Relaxed structures: Rb5PH2

In Rb5PH2, every H atom was replaced by F, Cl or Br. Each began in the structure of Rb5PH2, and the atoms and the lattice relaxed within its symmetry.

Rb5PF2 (P4/mmm), held on the lattice of Rb5PH2, relaxed in PBE+D3(BJ) (VASP):
{"group": "P4/mmm", "cell": {"a": 5.583, "c": 9.382}, "sites": [["F", "2h", 0.5, 0.5, 0.2132], ["P", "1b", 0, 0, 0.5], ["Rb", "1d", 0.5, 0.5, 0.5], ["Rb", "4i", 0, 0.5, 0.252]]}
